Relaxed point defects in Ba2SiTe4 (P21/m)

Each is one defect in a periodic cell, named by the atoms that it adds and removes. Nearby atoms may have rearranged, and its site needn't be the most stable one. Unless it was free, the lattice is the bulk crystal's, which may come from another functional.

One Te vacancy (Ba16Si8Te31, charge +2), relaxed in r2SCAN+rVV10:
55
Lattice="-4.361 7.6052 -9.124 -4.361 -7.6052 -9.124 -14.9675 0 -0.0143" pbc="T T T"
Te -13.194 -0.035 -15.918
Te -20.629 0.041 -15.664
Te -16.676 1.873 -14.939
Te -9.115 1.948 -14.683
Ba -15.895 -1.894 -14.505
Ba -8.286 -1.821 -14.223
Ba -12.223 1.842 -13.046
Ba -19.548 1.91 -12.93
Te -18.883 -2.126 -12.563
Te -11.406 -1.771 -12.585
Te -14.974 0.078 -11.772
Te -14.764 -3.835 -11.7
Te -14.764 3.807 -11.677
Te -7.436 -3.945 -11.551
Te -7.253 -0.036 -11.54
Te -7.319 3.633 -11.503
Si -13.396 5.825 -11.169
Si -13.459 -1.8 -11.123
Si -5.889 -2.044 -10.994
Si -5.728 5.413 -10.879
Te -10.739 -5.555 -9.764
Te -10.726 1.962 -9.763
Ba -17.029 -2.072 -9.667
Te -17.942 1.538 -9.729
Te -18.081 -5.746 -9.576
Ba -9.71 -1.902 -9.583
Ba -9.722 5.641 -9.61
Ba -16.749 5.879 -9.531
Ba -14.142 -5.681 -8.76
Ba -14.179 1.927 -8.843
Te -13.11 5.895 -8.661
Te -13.218 -1.671 -8.602
Ba -6.765 1.609 -8.617
Ba -6.544 -5.42 -8.507
Te -5.462 -1.931 -8.504
Te -5.08 4.911 -8.34
Si -18.455 2.806 -7.669
Si -10.284 -5.673 -7.302
Si -10.414 1.954 -7.26
Si -17.713 -5.595 -7.082
Te -16.373 3.727 -6.672
Te -8.847 3.829 -6.712
Te -8.883 -3.71 -6.628
Te -16.276 -3.579 -6.574
Te -9.086 -0.057 -6.642
Te -4.669 1.626 -5.767
Te -12.485 2.08 -5.827
Ba -11.627 -2.036 -5.345
Ba -4.019 -1.988 -5.108
Ba -7.761 1.932 -3.932
Ba -15.277 1.889 -3.703
Te -6.999 -1.727 -3.522
Te -14.413 -1.905 -3.301
Te -10.516 0.124 -2.676
Te -2.695 -0.106 -1.934

One Te vacancy (Ba16Si8Te31, charge -2), relaxed in r2SCAN+rVV10:
55
Lattice="-4.361 7.6052 -9.124 -4.361 -7.6052 -9.124 -14.9675 0 -0.0143" pbc="T T T"
Te -20.756 -0.013 -15.931
Te -13.169 -0.026 -15.823
Te -16.692 1.869 -14.859
Ba -15.842 -1.919 -14.415
Ba -8.255 -1.731 -14.232
Te -9.055 1.89 -14.154
Ba -20.02 1.916 -13.113
Ba -12.175 1.879 -13.099
Te -11.382 -2.1 -12.651
Te -18.922 -1.56 -12.517
Te -14.886 -3.805 -11.589
Te -14.749 0.065 -11.573
Te -14.757 3.735 -11.608
Te -7.138 -3.893 -11.47
Te -7.448 0.013 -11.332
Te -7.445 3.797 -11.345
Si -13.335 -1.927 -11.07
Si -13.347 5.721 -11.067
Si -5.846 -1.856 -10.847
Si -5.853 5.668 -10.832
Te -17.811 -5.694 -10.205
Te -10.818 -5.723 -9.741
Te -18.137 1.895 -9.668
Ba -9.599 -2.261 -9.649
Ba -17.05 -1.882 -9.599
Ba -17.041 5.65 -9.584
Ba -9.628 6.034 -9.642
Ba -14.231 -5.68 -8.699
Te -12.948 -1.805 -8.576
Ba -14.076 1.904 -8.553
Te -12.961 5.573 -8.573
Ba -6.513 1.908 -8.54
Ba -6.124 -5.7 -8.43
Te -5.381 -1.924 -8.367
Te -5.377 5.722 -8.355
Si -10.719 1.896 -7.777
Si -17.992 -5.703 -7.472
Si -10.317 -5.709 -7.256
Si -17.801 1.898 -7.158
Te -9.088 -0.005 -7.096
Te -9.102 3.801 -7.073
Te -16.414 -3.779 -6.784
Te -8.825 -3.779 -6.672
Te -16.343 -0.074 -6.661
Te -16.353 3.867 -6.612
Te -12.219 1.87 -5.596
Te -4.795 1.847 -5.538
Ba -11.48 -1.841 -5.283
Ba -3.898 -2.026 -5.113
Ba -8.225 1.886 -4.254
Ba -15.226 1.844 -3.917
Te -7.037 -1.691 -3.535
Te -14.567 -2.17 -3.388
Te -10.535 0.002 -2.421
Te -2.809 0.094 -2.293

One Te vacancy (Ba16Si8Te31, charge +1, atomic moments summing to 0.5 μB), relaxed in r2SCAN+rVV10:
55
Lattice="-4.361 7.6052 -9.124 -4.361 -7.6052 -9.124 -14.9675 0 -0.0143" pbc="T T T"
Te -13.243 -0.036 -15.94
Te -20.604 0.055 -15.623
Te -16.694 1.888 -14.939
Te -9.159 1.908 -14.773
Ba -15.877 -1.926 -14.503
Ba -8.277 -1.799 -14.289
Ba -12.233 1.836 -13.053
Ba -19.517 2.03 -12.838
Te -11.385 -1.739 -12.592
Te -18.854 -2.1 -12.547
Te -14.967 0.056 -11.789
Te -14.718 -3.847 -11.701
Te -14.795 3.793 -11.661
Te -7.449 -3.87 -11.588
Te -7.215 0.032 -11.565
Te -7.292 3.69 -11.425
Si -13.424 5.814 -11.163
Si -13.434 -1.798 -11.128
Si -5.889 -1.998 -11.01
Si -5.827 5.642 -10.856
Te -10.765 -5.473 -9.753
Te -10.757 1.984 -9.765
Ba -17.027 -2.091 -9.65
Te -18.101 -5.798 -9.58
Ba -9.679 -1.844 -9.589
Te -17.883 1.455 -9.6
Ba -9.699 5.617 -9.623
Ba -16.809 5.845 -9.519
Ba -14.151 -5.684 -8.765
Ba -14.211 1.884 -8.819
Te -13.095 5.911 -8.661
Ba -6.618 -5.506 -8.622
Te -13.205 -1.663 -8.606
Ba -6.636 1.593 -8.575
Te -5.475 -1.993 -8.521
Te -4.961 4.796 -8.366
Si -18.427 2.733 -7.498
Si -10.304 -5.647 -7.297
Si -10.39 1.98 -7.27
Si -17.702 -5.608 -7.092
Te -9.095 -0.052 -6.65
Te -8.789 3.831 -6.723
Te -8.868 -3.709 -6.63
Te -16.264 -3.588 -6.588
Te -16.295 3.682 -6.603
Te -12.459 2.105 -5.838
Te -4.596 1.407 -5.649
Ba -11.652 -2.026 -5.334
Ba -3.998 -2.056 -5.076
Ba -7.724 1.888 -3.955
Ba -15.331 1.852 -3.716
Te -7.029 -1.773 -3.509
Te -14.478 -1.764 -3.34
Te -10.529 0.118 -2.69
Te -2.972 -0.001 -2.222

One Ba vacancy (Ba15Si8Te32, charge -2), relaxed in r2SCAN+rVV10:
55
Lattice="-4.361 7.6052 -9.124 -4.361 -7.6052 -9.124 -14.9675 0 -0.0143" pbc="T T T"
Te -20.677 -0.059 -15.787
Te -13.246 -0.035 -15.81
Te -16.723 1.901 -14.83
Te -9.194 1.888 -14.828
Ba -15.932 -1.809 -14.398
Ba -8.361 -1.838 -14.389
Ba -12.171 1.882 -13.016
Te -11.37 -1.87 -12.559
Te -18.821 -2.212 -12.495
Te -7.248 0.053 -11.66
Te -7.241 3.752 -11.663
Te -7.403 -3.862 -11.592
Te -14.807 -3.841 -11.631
Te -14.837 0.048 -11.598
Te -14.798 3.753 -11.618
Si -5.903 -1.929 -11.053
Si -5.893 5.733 -11.056
Si -13.375 -1.893 -11.046
Si -13.364 5.705 -11.037
Te -18.186 -5.692 -9.664
Te -10.724 -5.702 -9.712
Te -18.136 1.907 -9.74
Te -10.696 1.903 -9.731
Ba -9.529 -1.865 -9.607
Ba -17.079 5.681 -9.554
Ba -9.524 5.653 -9.605
Ba -17.075 -1.903 -9.548
Ba -6.558 1.906 -8.786
Ba -6.63 -5.703 -8.679
Ba -14.165 1.911 -8.676
Ba -14.151 -5.688 -8.649
Te -12.984 -1.864 -8.567
Te -12.97 5.665 -8.558
Te -5.54 -1.89 -8.546
Te -5.544 5.707 -8.543
Si -17.786 1.893 -7.274
Si -17.735 -5.703 -7.182
Si -10.376 -5.696 -7.207
Si -10.334 1.898 -7.238
Te -8.869 -3.765 -6.676
Te -8.881 -0.04 -6.676
Te -8.893 3.842 -6.657
Te -16.328 -3.74 -6.636
Te -16.347 -0.045 -6.636
Te -16.374 3.843 -6.616
Te -12.336 1.859 -5.727
Te -4.847 1.86 -5.75
Ba -11.556 -1.967 -5.273
Ba -3.999 -1.937 -5.26
Ba -7.797 1.883 -3.879
Ba -15.346 1.902 -3.835
Te -7 -1.864 -3.428
Te -14.458 -1.573 -3.38
Te -10.459 0.038 -2.469
Te -3.035 0.058 -2.456

One Ba vacancy (Ba15Si8Te32, charge -1, atomic moments summing to 0.6 μB), loosely relaxed in r2SCAN+rVV10:
55
Lattice="-4.361 7.6052 -9.124 -4.361 -7.6052 -9.124 -14.9675 0 -0.0143" pbc="T T T"
Te -20.673 -0.045 -15.767
Te -13.234 -0.033 -15.818
Te -16.716 1.902 -14.837
Te -9.205 1.887 -14.822
Ba -15.913 -1.796 -14.404
Ba -8.389 -1.833 -14.43
Ba -12.194 1.885 -13.018
Te -18.789 -2.237 -12.509
Te -11.364 -1.845 -12.546
Te -7.231 0.045 -11.685
Te -7.242 3.769 -11.69
Te -14.798 -3.846 -11.641
Te -7.429 -3.818 -11.593
Te -14.848 0.055 -11.6
Te -14.814 3.751 -11.618
Si -5.83 -1.931 -11.055
Si -5.823 5.731 -11.053
Si -13.381 -1.885 -11.047
Si -13.371 5.7 -11.035
Te -18.179 1.903 -9.75
Te -18.21 -5.698 -9.664
Te -10.705 -5.704 -9.719
Te -10.677 1.899 -9.725
Ba -9.587 -1.86 -9.566
Ba -17.045 5.694 -9.551
Ba -9.583 5.655 -9.559
Ba -17.042 -1.917 -9.544
Ba -14.137 -5.683 -8.651
Ba -6.649 -5.698 -8.667
Ba -14.151 1.912 -8.681
Ba -6.588 1.91 -8.748
Te -13.001 -1.862 -8.563
Te -5.53 -1.892 -8.556
Te -12.988 5.661 -8.552
Te -5.533 5.696 -8.55
Si -17.818 1.886 -7.289
Si -17.758 -5.703 -7.182
Si -10.372 -5.693 -7.213
Si -10.328 1.896 -7.228
Te -8.859 -3.759 -6.685
Te -8.863 -0.042 -6.666
Te -16.325 -3.755 -6.612
Te -16.348 -0.037 -6.645
Te -16.388 3.832 -6.624
Te -8.884 3.843 -6.642
Te -4.85 1.84 -5.734
Te -12.331 1.85 -5.725
Ba -11.539 -1.97 -5.28
Ba -4.026 -1.928 -5.306
Ba -7.793 1.885 -3.863
Ba -15.342 1.898 -3.849
Te -6.996 -1.876 -3.412
Te -14.428 -1.558 -3.389
Te -10.454 0.044 -2.473
Te -3.057 0.016 -2.454

One interstitial Te atom (Ba16Si8Te33, charge -2), relaxed in r2SCAN+rVV10:
57
Lattice="-4.361 7.6052 -9.124 -4.361 -7.6052 -9.124 -14.9675 0 -0.0143" pbc="T T T"
Te -20.598 -0.144 -15.907
Te -13.139 -0.009 -15.752
Te -16.777 1.618 -14.818
Ba -15.868 -1.862 -14.402
Ba -8.061 -2.063 -14.191
Te -8.972 1.406 -13.797
Ba -19.908 1.837 -13.162
Ba -12.212 2.277 -13.143
Te -11.209 -2.34 -12.607
Te -18.866 -1.864 -12.517
Te -14.838 -3.866 -11.706
Te -14.551 0.022 -11.705
Te -14.917 3.799 -11.634
Te -7.398 3.783 -11.55
Te -7.288 -0.044 -11.407
Si -13.247 -2.027 -11.157
Te -7.111 -3.923 -11.072
Si -13.35 5.674 -10.991
Si -5.89 5.667 -10.909
Si -5.724 -1.882 -10.759
Te -17.864 -5.712 -10.109
Te -10.578 1.734 -9.781
Te -18.086 1.931 -9.806
Te -10.879 -6.024 -9.7
Ba -16.915 -1.937 -9.623
Ba -9.641 -1.891 -9.598
Ba -17.086 5.728 -9.623
Ba -9.571 5.712 -9.537
Ba -13.976 1.905 -8.811
Ba -14.258 -5.619 -8.668
Te -13.04 -2.029 -8.626
Ba -6.557 1.976 -8.64
Ba -6.032 -6.223 -8.471
Te -12.897 5.375 -8.536
Te -5.236 -1.403 -8.36
Te -5.419 5.513 -8.408
Si -17.975 -5.9 -7.395
Si -10.274 1.832 -7.284
Si -17.656 1.875 -7.329
Si -10.437 -5.826 -7.243
Te -9.298 -3.695 -6.772
Te -16.089 -0.023 -6.815
Te -16.225 3.839 -6.788
Te -16.524 -3.858 -6.731
Te -8.779 -0.084 -6.663
Te -8.885 3.808 -6.662
Te -5.514 -3.988 -6.178
Te -12.289 1.825 -5.767
Te -4.636 1.946 -5.672
Ba -11.606 -1.719 -5.224
Ba -3.588 -1.547 -5.104
Ba -7.834 1.793 -3.849
Ba -15.281 1.965 -3.846
Te -14.605 -1.954 -3.455
Te -6.996 -1.847 -3.38
Te -10.452 0.024 -2.347
Te -2.903 0.113 -2.234

One interstitial Te atom (Ba16Si8Te33, charge -1, atomic moments summing to 0.5 μB), relaxed in r2SCAN+rVV10:
57
Lattice="-4.361 7.6052 -9.124 -4.361 -7.6052 -9.124 -14.9675 0 -0.0143" pbc="T T T"
Te -20.657 -0.13 -15.755
Te -13.185 -0.058 -15.754
Te -16.784 1.549 -14.848
Ba -15.883 -1.915 -14.409
Te -9.022 1.37 -14.211
Ba -8.114 -2.136 -14.15
Ba -12.178 2.286 -13.213
Ba -19.74 1.855 -13.037
Te -11.249 -2.3 -12.623
Te -18.798 -1.911 -12.44
Te -14.858 -3.886 -11.693
Te -14.55 0.022 -11.717
Te -14.935 3.784 -11.706
Te -7.384 3.767 -11.563
Te -7.273 -0.034 -11.472
Si -13.275 -2.033 -11.15
Si -13.379 5.666 -11.075
Te -7.082 -3.926 -10.999
Si -5.89 5.651 -10.896
Si -5.724 -1.862 -10.78
Te -17.911 -5.784 -9.831
Te -10.621 1.753 -9.805
Te -10.877 -6.017 -9.733
Te -18.04 1.896 -9.744
Ba -16.834 -1.897 -9.56
Ba -9.661 -1.888 -9.616
Ba -17.009 5.74 -9.563
Ba -9.651 5.68 -9.569
Ba -14.023 1.946 -8.832
Ba -14.25 -5.707 -8.675
Ba -6.587 1.985 -8.651
Te -13.062 -2.054 -8.626
Te -13.02 5.459 -8.589
Ba -6.158 -6.301 -8.433
Te -5.203 -1.319 -8.373
Te -5.389 5.46 -8.419
Si -10.454 -5.858 -7.27
Si -10.28 1.822 -7.306
Si -17.641 1.884 -7.262
Si -17.869 -5.789 -7.15
Te -9.316 -3.73 -6.795
Te -8.786 -0.095 -6.691
Te -16.058 0.012 -6.729
Te -16.217 3.845 -6.696
Te -8.9 3.805 -6.693
Te -16.386 -3.801 -6.603
Te -5.461 -3.753 -6.568
Te -12.308 1.823 -5.814
Te -4.665 1.914 -5.672
Ba -11.634 -1.735 -5.277
Ba -3.569 -1.531 -5.061
Ba -7.835 1.808 -3.883
Ba -15.222 1.972 -3.756
Te -7.003 -1.861 -3.455
Te -14.563 -1.893 -3.379
Te -10.459 0.03 -2.445
Te -2.923 0.094 -2.207

One interstitial Ba atom (Ba17Si8Te32, charge +2), relaxed in r2SCAN+rVV10:
57
Lattice="-4.361 7.6052 -9.124 -4.361 -7.6052 -9.124 -14.9675 0 -0.0143" pbc="T T T"
Te -20.55 -0.008 -15.718
Te -13.47 -0.004 -15.731
Te -16.64 2.575 -14.86
Te -9.222 1.615 -14.835
Ba -16.016 -1.917 -14.385
Ba -8.26 -1.923 -14.338
Ba -12.186 1.836 -13.027
Ba -19.652 1.9 -12.923
Te -11.421 -1.879 -12.833
Te -18.901 -1.878 -12.569
Te -14.949 -3.908 -11.76
Te -14.998 0.09 -11.753
Te -7.476 3.771 -11.705
Te -7.279 -3.894 -11.557
Te -7.311 0.068 -11.561
Si -13.504 -1.892 -11.47
Te -14.732 3.718 -11.389
Si -5.899 -1.9 -10.996
Si -6.106 5.704 -10.941
Si -13.37 5.718 -10.797
Te -10.745 -5.689 -9.754
Ba -9.53 -1.923 -9.754
Te -10.727 1.893 -9.764
Te -18.105 -5.792 -9.689
Ba -17.11 -1.96 -9.665
Te -18.121 2.071 -9.712
Ba -9.64 5.7 -9.524
Ba -16.973 5.679 -9.37
Te -12.897 -1.888 -9.063
Ba -6.596 2.152 -8.753
Ba -6.58 -5.946 -8.724
Ba -14.127 -5.548 -8.67
Ba -14.11 1.749 -8.689
Te -5.431 -1.887 -8.551
Te -5.733 5.708 -8.457
Te -13 5.704 -8.358
Si -10.315 -5.551 -7.295
Si -10.309 1.743 -7.303
Si -17.841 -5.862 -7.208
Si -17.832 2.051 -7.238
Te -8.544 -3.823 -6.919
Te -8.536 0.014 -6.947
Te -16.606 -0.055 -6.709
Te -16.648 -3.754 -6.604
Te -16.19 3.791 -6.566
Te -9.1 3.803 -6.605
Ba -13.967 -1.918 -6.125
Te -12.27 1.194 -5.747
Te -4.858 2.061 -5.733
Ba -4.283 -1.833 -5.28
Ba -10.447 -1.89 -4.979
Ba -7.83 1.947 -3.899
Ba -15.291 1.844 -3.798
Te -7.142 -1.838 -3.361
Te -14.499 -1.831 -2.995
Te -3.127 0.041 -2.535
Te -10.435 0.077 -2.233

One interstitial Si atom (Ba16Si9Te32, charge +4), relaxed in r2SCAN+rVV10:
57
Lattice="-4.361 7.6052 -9.124 -4.361 -7.6052 -9.124 -14.9675 0 -0.0143" pbc="T T T"
Si -8.398 0.047 -16.976
Te -20.975 -0.155 -15.893
Te -13.099 -0.075 -15.845
Te -9.274 1.594 -15.088
Te -16.72 1.541 -14.86
Ba -15.786 -1.976 -14.396
Ba -8.65 -2.203 -14.184
Ba -12.225 1.794 -12.964
Ba -19.508 1.818 -12.845
Te -11.568 -2.016 -12.483
Te -18.851 -1.763 -12.541
Te -14.827 3.671 -11.793
Te -7.43 0.075 -11.716
Te -7.347 -3.793 -11.6
Te -14.853 0.034 -11.583
Te -15.054 -3.899 -11.476
Te -7.141 3.833 -11.511
Si -5.923 -1.813 -11.071
Si -13.365 5.614 -11.146
Si -13.539 -1.971 -10.928
Te -10.615 1.855 -9.753
Te -10.64 -5.751 -9.728
Te -18.193 1.985 -9.668
Ba -16.82 5.41 -9.736
Te -18.29 -5.86 -9.603
Ba -9.709 -1.845 -9.551
Ba -9.687 5.669 -9.633
Ba -17.06 -1.613 -9.537
Ba -13.981 -5.797 -8.742
Ba -6.994 -5.391 -8.715
Ba -6.718 1.656 -8.694
Ba -14.025 1.943 -8.717
Te -5.522 -1.907 -8.564
Te -13.098 5.606 -8.625
Te -5.385 5.695 -8.559
Te -13.116 -1.951 -8.466
Si -10.262 1.879 -7.26
Si -10.337 -5.806 -7.222
Si -17.841 2.04 -7.184
Si -17.593 -5.418 -7.098
Te -8.798 3.843 -6.751
Te -9.058 -3.768 -6.575
Te -8.845 -0.082 -6.612
Te -16.306 0.162 -6.623
Te -16.391 4.014 -6.604
Te -16.12 -3.616 -6.526
Te -12.26 1.915 -5.734
Te -4.904 1.875 -5.709
Ba -11.557 -1.796 -5.324
Ba -4.023 -1.602 -5.231
Ba -7.931 1.969 -3.863
Ba -15.272 2.111 -3.924
Te -7.002 -2.046 -3.533
Te -14.39 -1.407 -3.377
Te -10.441 -0.005 -2.496
Te -3.031 0.185 -2.385
Si -1.496 -1.694 -2.095

Te in place of one Ba atom (Ba15Si8Te33, charge +2), loosely relaxed in r2SCAN+rVV10:
56
Lattice="-4.361 7.6052 -9.124 -4.361 -7.6052 -9.124 -14.9675 0 -0.0143" pbc="T T T"
Te -13.156 -0.101 -15.752
Te -20.681 0.068 -15.35
Te -16.7 1.842 -14.788
Te -9.213 1.892 -14.825
Ba -8.6 -1.892 -14.509
Ba -15.852 -1.851 -14.381
Te -20.236 1.607 -12.914
Ba -12.122 1.82 -12.942
Te -18.862 -1.579 -12.554
Te -11.369 -1.972 -12.457
Te -7.146 3.733 -11.936
Te -7.414 -3.769 -11.679
Te -14.901 -3.868 -11.569
Te -14.799 0.056 -11.611
Te -7.266 0.095 -11.611
Te -14.752 3.689 -11.621
Si -5.747 5.745 -11.189
Si -13.427 -1.931 -11
Si -5.84 -1.95 -11.024
Si -13.346 5.666 -11.025
Te -18.251 1.841 -9.785
Ba -17.065 5.517 -9.753
Te -10.65 -5.729 -9.654
Te -10.542 1.986 -9.689
Te -18.069 -6.111 -9.571
Ba -16.975 -1.764 -9.555
Ba -9.621 5.667 -9.465
Ba -9.725 -2.113 -9.444
Ba -6.661 -5.772 -8.698
Ba -14.098 -5.724 -8.658
Ba -14.043 1.93 -8.664
Ba -6.706 2.046 -8.672
Te -5.576 5.539 -8.694
Te -5.477 -2.148 -8.593
Te -13.088 -1.834 -8.507
Te -13.075 5.709 -8.511
Si -17.877 2.02 -7.298
Si -10.279 1.846 -7.17
Si -10.312 -5.772 -7.139
Si -17.775 -5.634 -7.142
Te -16.316 -3.681 -6.67
Te -8.791 -0.107 -6.714
Te -16.414 3.994 -6.723
Te -8.807 -3.841 -6.587
Te -16.386 0.116 -6.646
Te -8.9 3.821 -6.524
Te -12.299 1.707 -5.689
Te -4.889 1.992 -5.736
Ba -4.112 -1.755 -5.395
Ba -11.463 -2.029 -5.281
Ba -15.308 2.048 -3.887
Ba -7.829 1.825 -3.809
Te -14.417 -1.419 -3.542
Te -6.936 -1.958 -3.355
Te -3.088 -0.075 -2.487
Te -10.446 -0.016 -2.49

Te in place of one Ba atom (Ba15Si8Te33, charge -2), loosely relaxed in r2SCAN+rVV10:
56
Lattice="-4.361 7.6052 -9.124 -4.361 -7.6052 -9.124 -14.9675 0 -0.0143" pbc="T T T"
Te -20.76 -0.148 -16.038
Te -13.192 0.024 -15.795
Te -9.238 1.716 -14.851
Te -16.779 1.806 -14.848
Ba -8.403 -1.896 -14.544
Ba -15.893 -1.771 -14.419
Ba -12.156 1.933 -12.997
Te -19.594 1.632 -12.647
Te -11.295 -1.772 -12.515
Te -18.604 -2.519 -12.427
Te -6.787 0.089 -12.032
Te -14.764 -3.806 -11.655
Te -14.845 3.738 -11.673
Te -7.452 -3.728 -11.632
Te -14.815 0.061 -11.587
Te -7.665 3.84 -11.594
Si -5.695 -2.011 -11.144
Si -6.025 5.648 -11.081
Si -13.338 -1.864 -11.046
Si -13.462 5.711 -11.025
Te -10.738 -5.674 -9.703
Te -18.275 -5.432 -9.672
Te -10.693 1.685 -9.736
Ba -17.142 5.433 -9.579
Ba -9.633 5.84 -9.574
Ba -17.039 -1.914 -9.466
Ba -9.561 -1.835 -9.51
Te -18.017 1.83 -9.524
Ba -6.472 1.942 -8.914
Ba -6.676 -5.561 -8.675
Ba -14.185 1.898 -8.657
Ba -14.227 -5.603 -8.627
Te -5.62 -1.786 -8.614
Te -13.034 5.526 -8.558
Te -5.588 5.615 -8.597
Te -13.029 -1.926 -8.541
Si -10.292 1.891 -7.253
Si -17.801 -5.736 -7.225
Si -10.393 -5.683 -7.183
Si -17.661 1.871 -7.06
Te -8.875 3.868 -6.756
Te -16.482 -3.742 -6.585
Te -8.95 -3.707 -6.625
Te -8.833 -0.021 -6.626
Te -16.254 -0.12 -6.481
Te -16.254 3.834 -6.431
Te -4.878 1.866 -5.758
Te -12.298 1.927 -5.744
Ba -4.095 -1.833 -5.264
Ba -11.611 -1.839 -5.24
Ba -7.832 1.891 -3.874
Ba -15.258 1.75 -3.747
Te -14.551 -1.884 -3.367
Te -7.094 -1.798 -3.409
Te -10.575 0.053 -2.383
Te -3.016 0.114 -2.426

Te in place of one Ba atom (Ba15Si8Te33, charge -1, atomic moments summing to 0.6 μB), loosely relaxed in r2SCAN+rVV10:
56
Lattice="-4.361 7.6052 -9.124 -4.361 -7.6052 -9.124 -14.9675 0 -0.0143" pbc="T T T"
Te -20.722 -0.198 -16.067
Te -13.123 0.035 -15.8
Te -9.236 1.689 -14.849
Te -16.714 1.828 -14.836
Ba -8.41 -1.89 -14.563
Ba -15.832 -1.754 -14.429
Ba -12.146 1.931 -12.981
Te -19.714 1.892 -12.653
Te -18.559 -2.458 -12.457
Te -11.294 -1.828 -12.525
Te -6.771 0.16 -11.98
Te -14.758 -3.834 -11.665
Te -14.823 3.724 -11.689
Te -7.406 -3.636 -11.644
Te -14.797 0.044 -11.581
Te -7.8 3.881 -11.526
Si -5.624 -1.941 -11.152
Si -13.331 -1.895 -11.055
Si -6.077 5.64 -11.061
Si -13.477 5.718 -11.03
Te -10.714 1.613 -9.75
Te -10.692 -5.614 -9.696
Te -18.217 -5.366 -9.615
Te -18.013 1.739 -9.629
Ba -17.132 5.379 -9.622
Ba -9.698 5.959 -9.562
Ba -16.935 -1.961 -9.456
Ba -9.619 -1.886 -9.497
Ba -6.553 1.958 -8.883
Ba -6.656 -5.477 -8.666
Ba -14.167 1.879 -8.673
Ba -14.172 -5.638 -8.624
Te -5.584 -1.737 -8.632
Te -13.057 5.531 -8.559
Te -5.544 5.513 -8.61
Te -13.076 -1.972 -8.537
Si -10.321 1.887 -7.275
Si -17.779 -5.791 -7.181
Si -10.339 -5.676 -7.173
Si -17.743 1.813 -7.133
Te -8.906 3.873 -6.815
Te -8.922 -3.688 -6.592
Te -8.853 -0.016 -6.639
Te -16.31 -0.148 -6.524
Te -16.326 3.769 -6.511
Te -16.394 -3.894 -6.329
Te -4.898 1.835 -5.769
Te -12.315 1.913 -5.745
Ba -11.602 -1.839 -5.235
Ba -4.105 -1.826 -5.219
Ba -7.851 1.901 -3.898
Ba -15.25 1.735 -3.769
Te -14.611 -1.907 -3.398
Te -7.114 -1.754 -3.414
Te -10.611 0.053 -2.37
Te -3 0.151 -2.39

Ba in place of one Te atom (Ba17Si8Te31, charge +2), relaxed in r2SCAN+rVV10:
56
Lattice="-4.361 7.6052 -9.124 -4.361 -7.6052 -9.124 -14.9675 0 -0.0143" pbc="T T T"
Te -13.188 -0.073 -15.762
Te -20.836 -0.043 -15.794
Te -9.338 2.125 -14.949
Te -16.627 2.002 -14.842
Ba -8.449 -2.299 -14.489
Ba -15.903 -1.649 -14.351
Ba -12.131 1.797 -13.016
Ba -19.792 1.902 -13.036
Te -18.959 -1.498 -12.616
Te -11.469 -1.913 -12.479
Te -7.612 0.098 -11.862
Te -7.427 3.938 -11.727
Te -7.343 -3.831 -11.589
Te -14.675 3.737 -11.629
Te -15.012 -3.786 -11.493
Te -14.894 0.14 -11.54
Si -5.723 5.692 -11.246
Si -6.081 -1.714 -11.137
Si -13.507 -1.86 -11.019
Si -13.415 5.77 -10.937
Te -10.654 -5.834 -9.723
Te -18.295 1.909 -9.743
Te -10.493 1.971 -9.716
Te -18.191 -5.63 -9.646
Ba -9.552 -1.857 -9.59
Ba -17.283 -1.685 -9.646
Ba -9.609 5.689 -9.512
Ba -16.955 5.369 -9.411
Ba -6.673 -5.882 -8.843
Ba -6.749 2.007 -8.793
Ba -13.802 2.094 -8.835
Te -5.69 -1.605 -8.673
Te -5.596 5.811 -8.723
Ba -14.16 -5.706 -8.633
Te -13.04 -1.691 -8.507
Te -13.085 5.661 -8.435
Si -17.996 1.144 -7.304
Si -17.896 -5.655 -7.194
Si -10.26 -5.713 -7.244
Si -10.309 1.836 -7.196
Te -8.711 -3.813 -6.774
Te -16.442 -3.63 -6.699
Te -8.783 -0.034 -6.675
Te -16.345 3.062 -6.612
Te -9.062 3.865 -6.519
Ba -15.269 -0.502 -5.939
Te -5.014 1.784 -5.774
Te -12.36 1.57 -5.698
Ba -4.389 -1.832 -5.386
Ba -11.187 -2.004 -5.222
Ba -7.941 1.895 -3.801
Ba -14.825 2.754 -3.542
Te -14.163 -2.428 -3.33
Te -7.059 -1.709 -3.306
Te -2.346 0.16 -3.123
Te -10.618 0.024 -2.324

Ba in place of one Te atom (Ba17Si8Te31, charge +4), loosely relaxed in r2SCAN+rVV10:
56
Lattice="-4.361 7.6052 -9.124 -4.361 -7.6052 -9.124 -14.9675 0 -0.0143" pbc="T T T"
Te -20.741 -0.036 -15.797
Te -13.102 -0.111 -15.728
Te -9.383 1.761 -15.041
Te -16.529 2.017 -14.763
Ba -8.606 -1.793 -14.444
Ba -15.818 -1.584 -14.275
Ba -19.807 1.863 -13.081
Ba -12.18 1.75 -12.932
Te -18.962 -1.54 -12.646
Te -11.485 -1.926 -12.403
Te -7.435 -3.824 -11.743
Te -7.549 0.117 -11.702
Te -7.442 3.816 -11.688
Te -14.959 -3.825 -11.559
Te -14.662 3.796 -11.591
Te -14.881 0.112 -11.278
Si -5.735 5.603 -11.324
Si -6.08 -1.803 -11.154
Si -13.486 -1.916 -10.901
Si -13.352 5.81 -10.915
Ba -17.279 -2.043 -9.759
Te -10.516 -5.857 -9.678
Te -18.203 -5.812 -9.729
Te -18.044 1.762 -9.672
Te -10.589 1.87 -9.666
Ba -9.52 -1.941 -9.525
Ba -16.946 5.723 -9.548
Ba -9.574 5.669 -9.474
Ba -6.762 -5.906 -8.952
Ba -6.801 1.953 -8.77
Te -5.595 5.74 -8.8
Te -5.64 -1.774 -8.694
Ba -13.859 2.293 -8.741
Ba -14.006 -5.668 -8.612
Te -12.953 -2.074 -8.42
Te -13.036 5.764 -8.41
Si -17.913 -5.772 -7.272
Si -18.151 2.276 -7.333
Si -10.169 -5.739 -7.18
Si -10.335 1.788 -7.168
Te -8.616 -3.837 -6.695
Te -16.538 -3.705 -6.74
Te -8.725 -0.021 -6.631
Te -16.347 3.733 -6.587
Te -9.1 3.833 -6.507
Ba -15.152 -0.76 -5.989
Te -4.869 1.551 -5.773
Te -12.432 1.475 -5.686
Ba -4.548 -2.306 -5.38
Ba -11.106 -2.004 -5.209
Ba -7.875 1.999 -3.755
Ba -14.912 2.712 -3.568
Te -14.151 -2.604 -3.354
Te -6.995 -1.577 -3.267
Te -2.324 0.024 -3.33
Te -10.488 0.097 -2.377
